Relaxed structures: I-42d CuInSe2(101) on Fm-3m K2O(110)

3 cells of CuInSe2(101) on 4 of K2O(110), with [13-1] along [1-1-1]; the film is strained by +3.2% and −2.4% in the plane and −0.7% along its normal. The learned potential PET-MAD placed the film on the substrate, for up to three pairs of terminations. DFT then relaxed up to 6 Å on each side of the interface, with the rest of the substrate held and the rest of the film rigid, and the same atoms of each slab alone.

The interface (30 Cu, 30 In, 72 K, 36 O and 60 Se atoms), relaxed in r2SCAN+rVV10:
228
Lattice="8.9541 6.3315 0 -8.9541 6.3315 0 0 0 60.48" pbc="T T F"
K -6.712 4.839 7.785
K -2.235 4.839 7.785
K 2.242 4.839 7.785
K 6.719 4.839 7.785
K -6.715 7.825 7.787
K -2.238 7.825 7.787
K 2.24 7.825 7.787
K 6.717 7.825 7.787
O -4.479 6.33 8.064
O -0.002 6.33 8.064
O 4.475 6.33 8.064
O 8.952 6.33 8.064
O -2.243 3.165 9.978
O 2.234 3.165 9.978
O -2.243 9.497 9.978
O 2.234 9.497 9.978
K -0.002 1.598 10.111
K -4.476 4.733 10.115
K 0.001 4.733 10.115
K 4.478 4.733 10.115
K -4.479 7.929 10.111
K -0.002 7.929 10.111
K 4.475 7.929 10.111
K 0.001 11.064 10.115
O 0 0 12.326
K -2.238 1.583 12.326
K 2.239 1.583 12.326
K -6.716 4.749 12.326
K -2.239 4.749 12.326
K 2.239 4.749 12.326
K 6.716 4.749 12.326
O -4.477 6.332 12.326
O 0 6.332 12.326
O 4.477 6.332 12.326
K -2.239 7.914 12.326
K 2.239 7.914 12.326
K 0 1.583 14.565
O -2.239 3.166 14.565
O 2.239 3.166 14.565
K -4.477 4.749 14.565
K 0 4.749 14.565
K 4.477 4.749 14.565
K -4.477 7.914 14.565
K 0 7.914 14.565
K 4.477 7.914 14.565
O -2.239 9.497 14.565
O 2.239 9.497 14.565
K 0 11.08 14.565
O 0 0 16.803
K -2.239 1.583 16.803
K 2.239 1.583 16.803
K -6.716 4.749 16.803
K -2.239 4.749 16.803
K 2.239 4.749 16.803
K 6.716 4.749 16.803
O -4.477 6.332 16.803
O 0 6.332 16.803
O 4.477 6.332 16.803
K -2.239 7.914 16.803
K 2.239 7.914 16.803
K 0 1.583 19.042
O -2.239 3.166 19.042
O 2.239 3.166 19.042
K -4.477 4.749 19.042
K 0 4.749 19.042
K 4.477 4.749 19.042
K -4.477 7.914 19.042
K 0 7.914 19.042
K 4.477 7.914 19.042
O -2.239 9.497 19.042
O 2.239 9.497 19.042
K 0 11.08 19.042
K -2.263 4.74 21.25
K 2.247 4.757 21.22
O -4.496 6.271 21.232
K -2.179 11.115 21.225
K -2.23 1.581 21.295
O -8.921 6.336 21.282
O -0.004 6.317 21.278
O 4.461 6.385 21.263
K -6.7 7.895 21.255
K -2.221 7.906 21.253
K 2.199 11.06 21.302
K 2.202 7.913 21.385
K 4.526 4.758 23.336
O -2.259 9.554 23.308
O 2.238 3.161 23.439
K 0.012 4.706 23.377
K -4.462 7.909 23.439
K 0.068 1.565 23.526
O -2.21 3.135 23.545
K -4.523 4.749 23.45
K 4.523 7.918 23.591
K -0.009 11.035 23.632
K -0.127 7.985 23.698
O 2.307 9.447 23.742
K 2.207 4.693 25.524
K -2.253 4.947 25.5
O 4.435 6.096 25.61
O 0.174 6.267 25.574
O -4.445 6.48 25.551
O -8.798 6.346 25.694
K -2.944 9.686 25.731
K 6.803 7.609 25.903
K -6.24 4.72 26.038
K -6.688 7.805 26.026
K 2.369 7.916 26.047
Cu -0.204 11.421 26.88
Cu -0.101 6.346 27.308
Cu 4.689 5.854 27.358
K -3.386 6.82 27.79
Se -3.666 3.403 27.991
Se -0.65 9.503 27.989
Se 2.991 3.686 28.331
Cu 0.61 7.932 29.24
Se -6.565 5.989 29.315
Cu -2.393 2.007 29.353
Se 5.629 6.142 29.405
Se -0.514 5.832 29.475
Cu -5.577 8.09 29.578
In -4.979 4.029 30.081
In 1.218 3.954 30.114
In -1.89 10.376 30.078
Se -0.582 2.176 30.813
Se 2.321 8.437 30.77
Se -3.58 8.472 30.839
In -7.978 6.502 31.445
In 3.978 6.506 31.42
In -2.047 6.51 31.535
Se -3.535 4.506 32.233
Se 2.504 4.563 32.308
Se -0.508 10.86 32.252
Cu -1.983 2.709 32.712
Cu -4.976 9.043 32.72
Cu 1.012 9.038 32.708
Se -6.314 7.146 33.371
Se -0.345 7.146 33.371
Se 5.625 7.146 33.371
Cu -4.968 5.255 34.017
Cu 1.001 5.255 34.017
Cu 6.971 5.255 34.017
Se -0.508 3.436 34.494
Se -3.493 9.767 34.494
Se 2.477 9.767 34.494
In 0.998 1.461 35.303
In -1.987 7.793 35.303
In 3.982 7.793 35.303
Se -3.653 5.886 35.942
Se 2.317 5.886 35.942
Se 8.286 5.886 35.942
In -1.986 3.977 36.585
In 3.984 3.977 36.585
In 0.999 10.309 36.585
Se 2.476 2.006 37.391
Se -0.509 8.338 37.391
Se 5.461 8.338 37.391
Cu -4.965 6.517 37.87
Cu 1.005 6.517 37.87
Cu 6.974 6.517 37.87
Se -6.314 4.628 38.514
Se -0.345 4.628 38.514
Se 5.625 4.628 38.514
Cu 1.001 2.737 39.16
Cu -1.983 9.068 39.16
Cu 3.986 9.068 39.16
Se -0.508 0.918 39.638
Se -3.493 7.249 39.638
Se 2.477 7.249 39.638
In -1.987 5.274 40.446
In 3.982 5.274 40.446
In 0.998 11.606 40.446
Se -3.653 3.368 41.086
Se 2.317 3.368 41.086
Se -0.668 9.699 41.086
In -1.986 1.459 41.729
In -4.97 7.79 41.729
In 0.999 7.79 41.729
Se -6.478 5.82 42.535
Se -0.509 5.82 42.535
Se 5.461 5.82 42.535
Cu -4.965 3.999 43.013
Cu 1.005 3.999 43.013
Cu -1.98 10.33 43.013
Se -0.345 2.11 43.658
Se -3.329 8.441 43.658
Se 2.64 8.441 43.658
Cu -7.953 6.55 44.303
Cu -1.983 6.55 44.303
Cu 3.986 6.55 44.303
Se -3.493 4.731 44.781
Se 2.477 4.731 44.781
Se -0.508 11.062 44.781
In -1.987 2.756 45.59
In -4.972 9.088 45.59
In 0.998 9.088 45.59
Se -6.638 7.181 46.229
Se -0.668 7.181 46.229
Se 5.301 7.181 46.229
In -4.97 5.272 46.872
In 0.999 5.272 46.872
In 6.969 5.272 46.872
Se -0.489 3.287 47.665
Se -3.474 9.619 47.665
Se 2.496 9.619 47.665
Cu 0.996 1.447 48.206
Cu -1.989 7.779 48.206
Cu 3.981 7.779 48.206
Se -3.336 5.868 48.804
Se 2.633 5.868 48.804
Se -0.352 12.199 48.804
Cu -1.855 4.071 49.502
Cu 4.114 4.071 49.502
Cu 1.129 10.402 49.502
Se 2.623 2.157 49.857
Se -0.362 8.488 49.857
Se 5.607 8.488 49.857
In -4.985 6.4 50.798
In 0.984 6.4 50.798
In 6.953 6.4 50.798
In 0.584 2.463 51.362
In -2.401 8.794 51.362
In 3.568 8.794 51.362
Se -0.73 4.627 51.542
Se 5.239 4.627 51.542
Se 2.254 10.959 51.542
Se -0.415 0.624 52.728
Se -3.4 6.955 52.728
Se 2.57 6.955 52.728

The strained slab of I-42d CuInSe2(101) alone (30 Cu, 30 In and 60 Se atoms), relaxed in r2SCAN+rVV10:
120
Lattice="8.9541 6.3315 0 -8.9541 6.3315 0 0 0 38.4" pbc="T T F"
Se -3.625 3.364 6.78
Se 2.345 3.364 6.78
Se -0.64 9.695 6.78
Cu -1.975 4.698 7.522
Cu 3.995 4.698 7.522
Cu 1.01 11.03 7.523
Cu -2.276 2.078 8.148
Cu -5.261 8.409 8.148
Cu 0.709 8.409 8.148
Se -6.327 6.098 8.297
Se -0.357 6.098 8.297
Se 5.612 6.098 8.297
In -4.843 4.01 8.951
In 1.127 4.01 8.951
In -1.858 10.342 8.951
Se -0.577 2.143 9.729
Se -3.562 8.475 9.729
Se 2.408 8.475 9.729
In -7.937 6.474 10.335
In -1.968 6.474 10.335
In 4.001 6.474 10.335
Se -3.487 4.527 11.146
Se 2.482 4.527 11.146
Se -0.503 10.859 11.146
Cu -1.974 2.712 11.618
Cu -4.959 9.043 11.618
Cu 1.011 9.043 11.618
Se -6.301 7.144 12.262
Se -0.332 7.144 12.262
Se 5.638 7.144 12.262
Cu -4.955 5.253 12.908
Cu 1.014 5.253 12.908
Cu 6.984 5.253 12.908
Se -0.495 3.434 13.386
Se -3.48 9.766 13.386
Se 2.49 9.766 13.386
In 1.011 1.46 14.194
In -1.974 7.791 14.194
In 3.995 7.791 14.194
Se -3.64 5.884 14.834
Se 2.33 5.884 14.834
Se 8.299 5.884 14.834
In -1.972 3.975 15.477
In 3.997 3.975 15.477
In 1.012 10.307 15.477
Se 2.489 2.005 16.283
Se -0.496 8.336 16.283
Se 5.474 8.336 16.283
Cu -4.952 6.516 16.761
Cu 1.018 6.516 16.761
Cu 6.987 6.516 16.761
Se -6.301 4.626 17.406
Se -0.332 4.626 17.406
Se 5.638 4.626 17.406
Cu 1.014 2.735 18.052
Cu -1.97 9.066 18.052
Cu 3.999 9.066 18.052
Se -0.495 0.916 18.529
Se -3.48 7.247 18.529
Se 2.49 7.247 18.529
In -1.974 5.273 19.337
In 3.995 5.273 19.337
In 1.011 11.604 19.337
Se -3.64 3.366 19.977
Se 2.33 3.366 19.977
Se -0.655 9.697 19.977
In -1.972 1.457 20.62
In -4.957 7.788 20.62
In 1.012 7.788 20.62
Se -6.465 5.818 21.426
Se -0.496 5.818 21.426
Se 5.474 5.818 21.426
Cu -4.952 3.997 21.905
Cu 1.018 3.997 21.905
Cu -1.967 10.329 21.905
Se -0.332 2.108 22.549
Se -3.316 8.439 22.549
Se 2.653 8.439 22.549
Cu -7.94 6.548 23.195
Cu -1.97 6.548 23.195
Cu 3.999 6.548 23.195
Se -3.48 4.729 23.673
Se 2.49 4.729 23.673
Se -0.495 11.061 23.673
In -1.974 2.755 24.481
In -4.959 9.086 24.481
In 1.011 9.086 24.481
Se -6.624 7.179 25.121
Se -0.655 7.179 25.121
Se 5.314 7.179 25.121
In -4.957 5.27 25.764
In 1.012 5.27 25.764
In 6.982 5.27 25.764
Se -0.476 3.286 26.557
Se -3.46 9.617 26.557
Se 2.509 9.617 26.557
Cu 1.009 1.446 27.098
Cu -1.976 7.777 27.098
Cu 3.994 7.777 27.098
Se -3.323 5.866 27.695
Se 2.646 5.866 27.695
Se -0.338 12.197 27.695
Cu -1.842 4.069 28.393
Cu 4.127 4.069 28.393
Cu 1.142 10.401 28.393
Se 2.636 2.155 28.749
Se -0.349 8.486 28.749
Se 5.62 8.486 28.749
In -4.972 6.398 29.689
In 0.997 6.398 29.689
In 6.966 6.398 29.689
In 0.597 2.461 30.254
In -2.388 8.793 30.254
In 3.582 8.793 30.254
Se -0.717 4.626 30.434
Se 5.252 4.626 30.434
Se 2.267 10.957 30.434
Se -0.402 0.622 31.62
Se -3.387 6.954 31.62
Se 2.583 6.954 31.62

The interface (30 Cu, 30 In, 72 K, 36 O and 60 Se atoms), relaxed in r2SCAN+rVV10:
228
Lattice="8.9541 6.3315 0 -8.9541 6.3315 0 0 0 60.48" pbc="T T F"
K -6.712 4.839 7.784
K -2.235 4.839 7.784
K 2.242 4.839 7.784
K 6.719 4.839 7.784
K -6.715 7.825 7.786
K -2.238 7.825 7.786
K 2.24 7.825 7.786
K 6.717 7.825 7.786
O -4.479 6.33 8.063
O -0.002 6.33 8.063
O 4.475 6.33 8.063
O 8.952 6.33 8.063
O -2.243 3.165 9.977
O 2.234 3.165 9.977
O -2.243 9.497 9.977
O 2.234 9.497 9.977
K -0.002 1.598 10.11
K -4.476 4.733 10.114
K 0.001 4.733 10.114
K 4.478 4.733 10.114
K -4.479 7.929 10.11
K -0.002 7.929 10.11
K 4.475 7.929 10.11
K 0.001 11.064 10.114
O 0 0 12.325
K -2.238 1.583 12.325
K 2.239 1.583 12.325
K -6.716 4.749 12.325
K -2.239 4.749 12.325
K 2.239 4.749 12.325
K 6.716 4.749 12.325
O -4.477 6.332 12.325
O 0 6.332 12.325
O 4.477 6.332 12.325
K -2.239 7.914 12.325
K 2.239 7.914 12.325
K 0 1.583 14.564
O -2.239 3.166 14.564
O 2.239 3.166 14.564
K -4.477 4.749 14.564
K 0 4.749 14.564
K 4.477 4.749 14.564
K -4.477 7.914 14.564
K 0 7.914 14.564
K 4.477 7.914 14.564
O -2.239 9.497 14.564
O 2.239 9.497 14.564
K 0 11.08 14.564
O 0 0 16.802
K -2.239 1.583 16.802
K 2.239 1.583 16.802
K -6.716 4.749 16.802
K -2.239 4.749 16.802
K 2.239 4.749 16.802
K 6.716 4.749 16.802
O -4.477 6.332 16.802
O 0 6.332 16.802
O 4.477 6.332 16.802
K -2.239 7.914 16.802
K 2.239 7.914 16.802
K 0 1.583 19.041
O -2.239 3.166 19.041
O 2.239 3.166 19.041
K -4.477 4.749 19.041
K 0 4.749 19.041
K 4.477 4.749 19.041
K -4.477 7.914 19.041
K 0 7.914 19.041
K 4.477 7.914 19.041
O -2.239 9.497 19.041
O 2.239 9.497 19.041
K 0 11.08 19.041
O -4.566 6.321 21.136
K -6.737 7.847 21.06
O 0.044 0.03 21.197
K -2.283 7.831 21.16
K -2.157 4.703 21.298
K 6.618 4.748 21.296
O 0.013 6.266 21.322
K 2.355 7.879 21.307
K 2.155 11.032 21.291
O 4.512 6.408 21.368
K 6.683 7.902 21.42
K 2.381 4.791 21.605
K -4.506 4.624 23.227
K 0 7.949 23.23
K -4.645 8.038 23.21
K 0.274 1.726 23.349
O -2.207 9.325 23.309
K -0.106 11.102 23.429
O -2.212 3.216 23.649
O 2.129 9.341 23.662
K -0.101 4.808 23.863
O 2.301 3.56 23.984
K 4.373 7.85 23.996
K 4.952 4.586 24.368
O -4.524 6.313 25.077
O -8.576 6.43 25.239
K -2.413 7.596 25.245
K -1.604 1.744 25.708
K -6.538 4.94 25.674
K -6.423 7.934 25.807
K -3.016 4.582 26.068
K 0.953 8.652 26.067
K 2.03 4.932 26.315
O 5.442 6.353 26.338
O -0.214 6.34 26.445
K -1.135 11.762 26.935
Se 3.587 8.92 27.798
Se -2.169 8.932 27.952
Se 0.515 2.426 28.09
In 4.882 6.721 28.221
In -0.819 6.705 28.35
Se 3.432 4.795 29.231
Se -2.579 4.963 29.211
Se 0.647 11.128 29.361
In -7.303 7.108 29.654
In -3.711 9.428 29.905
In -1.1 3.047 30.007
In 2.284 9.196 29.983
Se 0.649 7.235 30.542
Se 6.471 7.214 30.453
Se -5.051 7.334 30.798
Cu 2.135 5.439 31.144
Cu -0.871 11.872 31.104
Cu -3.717 5.366 31.272
Se 0.755 3.551 31.816
Se 3.874 9.844 31.917
Se -2.11 9.934 31.889
Cu 2.165 1.644 32.357
Cu 5.203 7.865 32.415
Cu -0.742 7.994 32.365
Se 3.598 6.129 32.938
Se -8.319 6.168 32.941
Se -2.278 6.202 32.982
In -0.854 4.167 33.748
In 5.115 4.167 33.748
In 2.13 10.499 33.748
Se -2.52 2.26 34.388
Se -5.505 8.592 34.388
Se 0.465 8.592 34.388
In -3.838 6.683 35.031
In 2.132 6.683 35.031
In 8.101 6.683 35.031
Se -5.346 4.713 35.837
Se 0.624 4.713 35.837
Se 6.593 4.713 35.837
Cu -3.832 2.892 36.316
Cu 2.137 2.892 36.316
Cu -0.847 9.223 36.316
Se 0.788 1.002 36.96
Se -2.197 7.334 36.96
Se 3.773 7.334 36.96
Cu -6.82 5.443 37.606
Cu -0.851 5.443 37.606
Cu 5.119 5.443 37.606
Se -2.36 3.624 38.084
Se 3.609 3.624 38.084
Se 0.625 9.955 38.084
In -0.854 1.649 38.892
In -3.839 7.981 38.892
In 2.13 7.981 38.892
Se -5.505 6.074 39.531
Se 0.465 6.074 39.531
Se 6.434 6.074 39.531
In -3.838 4.165 40.174
In 2.132 4.165 40.174
In -0.853 10.496 40.174
Se 0.624 2.194 40.98
Se -2.361 8.526 40.98
Se 3.608 8.526 40.98
Cu -6.817 6.705 41.459
Cu -0.847 6.705 41.459
Cu 5.122 6.705 41.459
Se -2.197 4.816 42.104
Se 3.773 4.816 42.104
Se 0.788 11.147 42.104
Cu -0.851 2.924 42.749
Cu -3.835 9.256 42.749
Cu 2.134 9.256 42.749
Se -5.345 7.437 43.227
Se 0.625 7.437 43.227
Se 6.594 7.437 43.227
In -3.839 5.462 44.035
In 2.13 5.462 44.035
In -0.854 11.794 44.035
Se 0.465 3.555 44.675
Se -2.52 9.887 44.675
Se 3.449 9.887 44.675
In 2.132 1.647 45.318
In -0.853 7.978 45.318
In 5.116 7.978 45.318
Se -8.33 6.008 46.124
Se -2.361 6.008 46.124
Se 3.608 6.008 46.124
Cu -0.847 4.187 46.603
Cu 5.122 4.187 46.603
Cu 2.137 10.518 46.603
Se -2.197 2.297 47.247
Se -5.181 8.629 47.247
Se 0.788 8.629 47.247
Cu -3.835 6.738 47.893
Cu 2.134 6.738 47.893
Cu 8.103 6.738 47.893
Se -5.348 4.922 48.365
Se 0.621 4.922 48.365
Se 6.59 4.922 48.365
In -3.829 2.977 49.173
In 2.14 2.977 49.173
In -0.845 9.309 49.173
Se 0.549 0.984 49.772
Se -2.436 7.316 49.772
Se 3.534 7.316 49.772
In -6.709 5.448 50.559
In -0.739 5.448 50.559
In 5.23 5.448 50.559
Se -2.209 3.346 51.196
Se 3.76 3.346 51.196
Se 0.775 9.677 51.196
Cu -1.158 1.035 51.363
Cu -4.142 7.367 51.363
Cu 1.827 7.367 51.363
Cu -3.834 4.755 51.944
Cu 2.136 4.755 51.944
Cu -0.849 11.087 51.944
Se -5.489 6.07 52.73
Se 0.48 6.07 52.73
Se 6.449 6.07 52.73

The strained slab of I-42d CuInSe2(101) alone (30 Cu, 30 In and 60 Se atoms), relaxed in r2SCAN+rVV10:
120
Lattice="8.9541 6.3315 0 -8.9541 6.3315 0 0 0 38.4" pbc="T T F"
Se 0.721 2.483 6.781
Se -2.263 8.813 6.783
Se 3.706 8.811 6.784
Se -2.577 4.807 7.962
Se 3.392 4.807 7.962
Se 0.407 11.138 7.962
In -7.233 6.973 8.145
In -1.262 6.972 8.144
In 4.708 6.971 8.143
In -0.863 3.037 8.71
In -3.848 9.369 8.711
In 2.121 9.369 8.711
Se -5.19 7.276 9.646
Se 0.779 7.275 9.646
Se 6.749 7.276 9.646
Cu -3.693 5.361 10.007
Cu 2.276 5.361 10.007
Cu -0.708 11.693 10.007
Se 0.789 3.567 10.705
Se -2.196 9.898 10.705
Se 3.774 9.899 10.705
Cu 2.138 1.652 11.297
Cu -0.847 7.984 11.297
Cu 5.123 7.984 11.297
Se -8.301 6.146 11.843
Se -2.331 6.146 11.843
Se 3.638 6.146 11.843
In -0.845 4.159 12.637
In 5.124 4.159 12.637
In 2.139 10.49 12.637
Se -2.511 2.252 13.277
Se -5.496 8.583 13.277
Se 0.474 8.583 13.277
In -3.828 6.675 13.92
In 2.141 6.675 13.92
In 8.11 6.675 13.92
Se -5.336 4.704 14.726
Se 0.633 4.704 14.726
Se 6.602 4.704 14.726
Cu -3.823 2.883 15.205
Cu 2.147 2.883 15.205
Cu -0.838 9.215 15.205
Se 0.797 0.994 15.849
Se -2.188 7.325 15.849
Se 3.782 7.325 15.849
Cu -6.811 5.434 16.495
Cu -0.841 5.434 16.495
Cu 5.128 5.434 16.495
Se -2.351 3.615 16.973
Se 3.619 3.615 16.973
Se 0.634 9.947 16.973
In -0.845 1.641 17.781
In -3.83 7.972 17.781
In 2.139 7.972 17.781
Se -5.496 6.065 18.42
Se 0.474 6.065 18.42
Se 6.443 6.065 18.42
In -3.829 4.156 19.063
In 2.141 4.156 19.063
In -0.844 10.488 19.063
Se 0.633 2.186 19.869
Se -2.352 8.517 19.869
Se 3.618 8.517 19.869
Cu -6.807 6.697 20.348
Cu -0.838 6.697 20.348
Cu 5.131 6.697 20.348
Se -2.187 4.807 20.993
Se 3.782 4.807 20.993
Se 0.797 11.139 20.993
Cu -0.841 2.916 21.638
Cu -3.826 9.247 21.638
Cu 2.143 9.247 21.638
Se -5.335 7.428 22.116
Se 0.634 7.428 22.116
Se 6.603 7.429 22.116
In -3.83 5.454 22.924
In 2.139 5.454 22.924
In -0.845 11.785 22.924
Se 0.474 3.547 23.564
Se -2.511 9.878 23.564
Se 3.459 9.878 23.564
In 2.141 1.638 24.207
In -0.844 7.97 24.207
In 5.126 7.97 24.207
Se -8.321 5.999 25.013
Se -2.352 5.999 25.013
Se 3.618 5.999 25.013
Cu -0.838 4.178 25.492
Cu 5.131 4.178 25.492
Cu 2.147 10.51 25.492
Se -2.188 2.289 26.136
Se -5.172 8.62 26.136
Se 0.797 8.62 26.136
Cu -3.826 6.729 26.782
Cu 2.143 6.729 26.782
Cu 8.113 6.729 26.782
Se -5.339 4.913 27.254
Se 0.63 4.913 27.254
Se 6.6 4.913 27.254
In -3.82 2.969 28.062
In 2.149 2.969 28.062
In -0.836 9.3 28.062
Se 0.558 0.976 28.661
Se -2.427 7.307 28.661
Se 3.543 7.307 28.661
In -6.7 5.439 29.448
In -0.73 5.439 29.448
In 5.239 5.44 29.448
Se -2.2 3.337 30.085
Se 3.769 3.337 30.085
Se 0.784 9.669 30.085
Cu -1.148 1.027 30.252
Cu -4.133 7.358 30.252
Cu 1.836 7.358 30.252
Cu -3.824 4.747 30.833
Cu 2.145 4.747 30.833
Cu -0.84 11.078 30.833
Se -5.48 6.061 31.619
Se 0.489 6.061 31.619
Se 6.459 6.061 31.619
